Relaxed structures from a DFT study of Y in place of Hf at the 180° domain wall on (110) in polar orthorhombic (Pca21) Hf0.5Zr0.5O2

They can include metastable forms and reference structures, such as a clean host or a free molecule. Learned potentials proposed many of the starting structures, and made any amorphous part.

The defect with the wall at one place (Hf35O144YZr36, charge -1), relaxed in r2SCAN+rVV10:
216
Lattice="10.1258 0 0 5.0629 7.2776 0 0.0004 -2.2373 32.5797" pbc="T T T"
O 2.261 2.008 0.039
O 7.324 2.008 0.04
Zr 7.712 3.935 0.719
Zr 12.775 3.935 0.719
Zr 2.461 0.147 0.831
Zr 7.524 0.147 0.831
O 4.625 2.895 1.022
O 9.688 2.895 1.022
O 6.351 5.623 1.014
O 11.414 5.623 1.014
O 8.892 5.659 1.111
O 13.955 5.659 1.11
O 3.795 0.577 2.446
O 8.858 0.578 2.446
O 7.032 3.268 2.517
O 12.095 3.268 2.516
O 1.253 0.603 2.63
O 6.316 0.603 2.63
Hf 5.076 6.089 2.742
Hf 10.139 6.089 2.742
Hf 5.103 2.309 2.895
Hf 10.165 2.309 2.895
O 4.471 4.248 3.392
O 9.534 4.249 3.393
O 6.963 5.746 3.747
O 12.026 5.745 3.747
Zr 2.56 0.451 4.326
Zr 7.623 0.451 4.326
Zr 7.634 3.965 4.449
Zr 12.697 3.965 4.448
O 3.837 2.119 4.615
O 8.9 2.12 4.615
O 9.472 6.649 4.647
O 14.535 6.649 4.646
O 6.355 2.244 4.707
O 11.417 2.244 4.706
O 1.865 -0.153 6.129
O 6.927 -0.153 6.128
O 3.84 4.305 6.112
O 8.902 4.306 6.113
O 6.353 4.419 6.224
O 11.417 4.42 6.223
Hf 5.088 2.583 6.374
Hf 10.151 2.584 6.374
Hf 5.087 6.096 6.501
Hf 10.149 6.095 6.502
O 4.411 0.764 6.982
O 9.473 0.766 6.98
O 6.931 2.265 7.405
O 11.995 2.264 7.402
Zr 7.617 4.232 7.96
Zr 12.682 4.233 7.957
Zr 2.553 0.475 8.085
Zr 7.615 0.474 8.084
O 8.889 5.914 8.215
O 13.951 5.915 8.209
O 4.401 3.142 8.289
O 9.462 3.145 8.289
O 6.34 6.035 8.324
O 11.402 6.036 8.324
O 3.828 0.804 9.744
O 8.889 0.806 9.739
O 1.284 0.929 9.848
O 6.915 3.644 9.761
O 11.97 3.641 9.751
O 6.345 0.932 9.852
Hf 5.083 6.371 10.008
Hf 10.146 6.371 10.007
Hf 5.08 2.602 10.137
Hf 10.139 2.597 10.135
O 4.398 4.558 10.589
O 9.469 4.557 10.607
O 6.933 6.058 11.023
O 11.998 6.067 11.021
Zr 2.544 0.731 11.602
Zr 7.614 0.739 11.601
Zr 7.606 4.257 11.714
Zr 12.657 4.258 11.698
O 3.817 2.425 11.841
O 8.882 2.426 11.84
O 4.401 -0.339 11.928
O 9.485 -0.314 11.923
O 11.399 2.52 11.945
O 6.345 2.533 11.952
O 13.932 4.649 13.301
O 1.854 0.123 13.417
O 6.911 0.141 13.415
O 8.879 4.583 13.372
O 6.335 4.718 13.441
O 11.389 4.718 13.421
Hf 5.067 2.898 13.628
Hf 10.158 2.872 13.638
Hf 5.07 -0.893 13.779
Hf 10.13 -0.896 13.78
O 4.422 1.078 14.273
O 9.478 1.077 14.267
O 12.033 2.562 14.613
O 6.921 2.574 14.693
Zr 7.628 4.521 15.199
Zr 12.668 4.514 15.175
Zr 2.519 0.747 15.364
Zr 7.576 0.732 15.362
O 4.43 3.61 15.429
O 3.776 -1.048 15.451
O 8.833 -1.031 15.459
O 9.608 3.536 15.543
O 1.224 -1.029 15.649
O 6.276 -1.047 15.616
O 6.371 1.045 17.004
O 11.384 1.185 16.985
O 3.777 1.144 17.062
O 8.879 1.243 17.078
O 7.303 3.91 17.07
O 12.237 3.876 17.052
Hf 4.968 -0.592 17.267
Hf 10.023 -0.58 17.281
Y 5.187 2.899 17.322
Hf 10.225 2.908 17.391
O 9.906 4.824 18.038
O 4.844 4.9 18.105
O 2.911 -0.87 18.201
O 7.977 -0.86 18.165
Zr 2.531 1.073 18.83
Zr 7.588 1.072 18.826
Zr 12.855 4.551 18.943
Zr 7.777 4.547 18.963
O 8.968 2.744 19.145
O 5.59 0.036 19.154
O 10.666 0.08 19.152
O 3.853 2.747 19.214
O 11.466 2.8 19.214
O 6.457 2.787 19.291
O 8.25 0.396 20.647
O 6.439 5.007 20.589
O 11.512 4.985 20.576
O 3.187 0.394 20.655
Hf 5.157 3.225 20.839
Hf 10.231 3.225 20.849
O 8.99 5.01 20.76
O 14.047 5.018 20.772
Hf 5.126 -0.552 21.012
Hf 10.193 -0.549 21.005
O 5.742 1.383 21.547
O 10.824 1.39 21.534
O 3.269 2.888 21.913
O 8.343 2.885 21.886
Zr 7.669 4.867 22.435
Zr 12.737 4.868 22.438
Zr 2.598 1.103 22.559
Zr 7.653 1.107 22.553
O 1.323 -0.745 22.754
O 6.389 -0.748 22.752
O 3.872 -0.626 22.846
O 8.935 -0.612 22.841
O 5.831 3.78 22.782
O 10.885 3.789 22.781
O 6.402 1.438 24.257
O 11.463 1.442 24.256
O 8.359 4.26 24.265
O 13.428 4.268 24.268
O 3.885 1.554 24.359
O 8.946 1.557 24.355
Hf 5.144 -0.275 24.485
Hf 10.205 -0.273 24.484
Hf 5.143 3.234 24.611
Hf 10.205 3.234 24.612
O 5.808 5.185 25.126
O 10.871 5.184 25.126
O 3.296 -0.589 25.544
O 8.358 -0.587 25.544
Zr 2.614 1.372 26.073
Zr 7.677 1.372 26.071
Zr 7.674 4.888 26.185
Zr 12.739 4.889 26.187
O 6.394 3.048 26.348
O 11.457 3.048 26.349
O 5.828 0.29 26.432
O 10.89 0.292 26.431
O 3.878 3.159 26.458
O 8.942 3.159 26.457
O 3.309 0.767 27.917
O 8.372 0.767 27.917
O 6.404 5.22 27.868
O 11.467 5.221 27.869
O 8.952 5.35 27.949
O 14.015 5.35 27.949
Hf 5.137 3.51 28.113
Hf 10.2 3.511 28.113
Hf 5.151 -0.262 28.251
Hf 10.214 -0.261 28.25
O 5.796 1.709 28.779
O 10.859 1.709 28.779
O 8.312 3.206 29.128
O 13.375 3.206 29.128
Zr 7.678 5.156 29.673
Zr 12.741 5.156 29.674
Zr 2.642 1.384 29.822
Zr 7.705 1.384 29.822
O 1.384 -0.412 29.937
O 6.447 -0.412 29.938
O 5.723 4.156 30.044
O 10.786 4.156 30.044
O 3.934 -0.394 30.136
O 8.997 -0.393 30.136
O 3.904 1.809 31.459
O 8.967 1.809 31.459
O 8.155 4.514 31.535
O 13.218 4.514 31.535
O 6.415 1.855 31.56
O 11.478 1.855 31.56
Hf 5.266 0.052 31.729
Hf 10.329 0.052 31.729
Hf 5.065 3.532 31.855
Hf 10.128 3.532 31.855
O 0.37 -1.822 32.484
O 5.433 -1.822 32.484

The defect with the wall at one place (Hf35O144YZr36, charge -1), relaxed in r2SCAN+rVV10:
216
Lattice="10.1258 0 0 5.0629 7.2776 0 0.0004 -2.2373 32.5797" pbc="T T T"
O 2.262 2.009 0.039
O 7.325 2.009 0.04
Zr 7.713 3.935 0.72
Zr 12.776 3.935 0.72
Zr 2.462 0.147 0.831
Zr 7.525 0.147 0.832
O 4.626 2.896 1.023
O 9.689 2.896 1.023
O 6.352 5.624 1.014
O 11.415 5.624 1.014
O 8.893 5.66 1.111
O 13.956 5.66 1.111
O 3.796 0.579 2.446
O 8.859 0.579 2.446
O 7.033 3.268 2.517
O 12.096 3.268 2.517
O 1.253 0.603 2.63
O 6.316 0.603 2.63
Hf 5.077 6.09 2.742
Hf 10.14 6.09 2.743
Hf 5.103 2.31 2.895
Hf 10.166 2.31 2.895
O 4.472 4.249 3.393
O 9.535 4.249 3.393
O 6.963 5.746 3.747
O 12.026 5.746 3.747
Zr 2.56 0.452 4.326
Zr 7.623 0.452 4.326
Zr 7.634 3.966 4.449
Zr 12.697 3.966 4.449
O 3.838 2.12 4.615
O 8.9 2.121 4.615
O 9.472 6.649 4.647
O 14.535 6.649 4.646
O 6.355 2.245 4.707
O 11.418 2.245 4.707
O 1.865 -0.152 6.128
O 6.927 -0.152 6.128
O 3.84 4.306 6.113
O 8.902 4.307 6.113
O 6.354 4.42 6.224
O 11.417 4.42 6.224
Hf 5.088 2.585 6.374
Hf 10.151 2.586 6.374
Hf 5.087 6.096 6.501
Hf 10.15 6.096 6.502
O 4.411 0.765 6.981
O 9.473 0.766 6.979
O 6.931 2.266 7.405
O 11.995 2.265 7.404
Zr 7.617 4.233 7.961
Zr 12.682 4.233 7.96
Zr 2.553 0.476 8.084
Zr 7.615 0.475 8.083
O 8.889 5.915 8.213
O 13.951 5.916 8.208
O 4.401 3.145 8.289
O 9.463 3.147 8.289
O 6.34 6.037 8.323
O 11.403 6.037 8.325
O 3.829 0.806 9.739
O 8.891 0.807 9.733
O 6.913 3.645 9.761
O 11.971 3.642 9.756
O 1.283 0.93 9.851
O 6.344 0.931 9.854
Hf 5.081 6.371 10.005
Hf 10.144 6.372 10.006
Hf 5.079 2.605 10.136
Hf 10.139 2.6 10.135
O 4.39 4.558 10.591
O 9.461 4.557 10.603
O 6.923 6.054 11.028
O 11.985 6.06 11.03
Zr 2.544 0.736 11.599
Zr 7.612 0.742 11.6
Zr 7.606 4.261 11.718
Zr 12.659 4.262 11.708
O 3.815 2.427 11.841
O 8.879 2.427 11.836
O 4.393 -0.345 11.922
O 9.474 -0.322 11.915
O 6.339 2.546 11.953
O 11.394 2.537 11.954
O 13.936 4.64 13.317
O 1.849 0.139 13.397
O 6.906 0.155 13.399
O 8.882 4.581 13.371
O 6.333 4.716 13.475
O 11.394 4.713 13.469
Hf 5.061 2.895 13.631
Hf 10.143 2.874 13.642
Hf 5.072 -0.889 13.774
Hf 10.129 -0.888 13.772
O 4.392 1.067 14.244
O 9.449 1.07 14.234
O 6.887 2.567 14.702
O 11.973 2.556 14.66
Zr 7.616 4.523 15.226
Zr 12.666 4.517 15.214
Zr 2.544 0.758 15.357
Zr 7.601 0.756 15.363
O 4.337 3.513 15.449
O 8.873 -1.054 15.476
O 8.887 6.191 15.468
O 1.268 -0.961 15.601
O 6.331 -0.973 15.586
O 9.485 3.458 15.563
O 3.788 0.996 17.021
O 8.903 1.112 17.019
O 6.398 1.137 17.101
O 11.41 1.248 17.099
O 11.996 3.918 17.061
O 7.068 3.969 17.076
Hf 5.113 -0.623 17.289
Hf 10.155 -0.6 17.293
Y 5.084 2.893 17.376
Hf 10.139 2.902 17.417
O 9.539 4.863 17.965
O 4.362 4.954 17.958
O 1.887 -0.912 18.317
O 6.963 -0.923 18.34
Zr 2.559 1.04 18.838
Zr 7.622 1.038 18.843
Zr 7.607 4.543 18.996
Zr 12.659 4.534 18.992
O 8.862 2.746 19.115
O 4.513 0.041 19.221
O 9.581 0.077 19.224
O 3.752 2.74 19.205
O 11.35 2.763 19.291
O 6.351 2.76 19.357
O 6.337 4.972 20.644
O 2.086 0.399 20.713
O 7.153 0.387 20.72
O 8.894 5.014 20.734
O 11.402 4.955 20.653
O 13.952 5.02 20.743
Hf 4.975 3.203 20.884
Hf 10.04 3.206 20.898
Hf 5.183 -0.585 21.021
Hf 10.239 -0.583 21.019
O 4.812 1.334 21.675
O 9.879 1.337 21.677
O 7.994 2.931 21.812
O 13.034 2.93 21.839
Zr 7.591 4.857 22.461
Zr 12.658 4.859 22.465
Zr 2.719 1.064 22.578
Zr 7.783 1.067 22.579
O 3.895 -0.739 22.775
O 8.957 -0.731 22.779
O 5.621 3.815 22.786
O 10.671 3.821 22.789
O 1.351 -0.697 22.874
O 6.415 -0.697 22.878
O 6.452 1.497 24.217
O 11.514 1.498 24.218
O 8.264 4.192 24.282
O 13.334 4.197 24.285
O 3.929 1.526 24.392
O 8.991 1.527 24.392
Hf 5.164 -0.264 24.489
Hf 10.227 -0.263 24.489
Hf 5.136 3.235 24.642
Hf 10.198 3.235 24.645
O 5.758 5.177 25.166
O 10.82 5.176 25.167
O 3.269 -0.599 25.51
O 8.333 -0.597 25.513
Zr 2.617 1.378 26.071
Zr 7.679 1.377 26.072
Zr 7.666 4.888 26.188
Zr 12.73 4.888 26.19
O 5.826 0.302 26.417
O 10.889 0.303 26.418
O 6.395 3.041 26.382
O 11.458 3.041 26.384
O 3.877 3.156 26.469
O 8.939 3.156 26.469
O 3.303 0.76 27.912
O 8.367 0.76 27.913
O 6.402 5.231 27.875
O 11.465 5.231 27.875
O 8.951 5.351 27.948
O 14.014 5.351 27.948
Hf 5.138 3.513 28.119
Hf 10.201 3.514 28.119
Hf 5.152 -0.26 28.25
Hf 10.215 -0.26 28.25
O 5.788 1.704 28.785
O 10.85 1.705 28.785
O 8.307 3.206 29.13
O 13.37 3.206 29.13
Zr 7.679 5.158 29.674
Zr 12.742 5.158 29.675
Zr 2.642 1.384 29.822
Zr 7.705 1.384 29.823
O 1.386 -0.412 29.94
O 6.449 -0.412 29.941
O 5.724 4.156 30.047
O 10.787 4.156 30.047
O 3.937 -0.393 30.132
O 9 -0.392 30.132
O 3.904 1.808 31.459
O 8.967 1.808 31.459
O 8.158 4.516 31.536
O 13.22 4.515 31.536
O 6.416 1.855 31.561
O 11.479 1.855 31.561
Hf 5.268 0.052 31.729
Hf 10.331 0.052 31.729
Hf 5.065 3.532 31.857
Hf 10.128 3.532 31.858
O 0.371 -1.821 32.485
O 5.434 -1.821 32.485
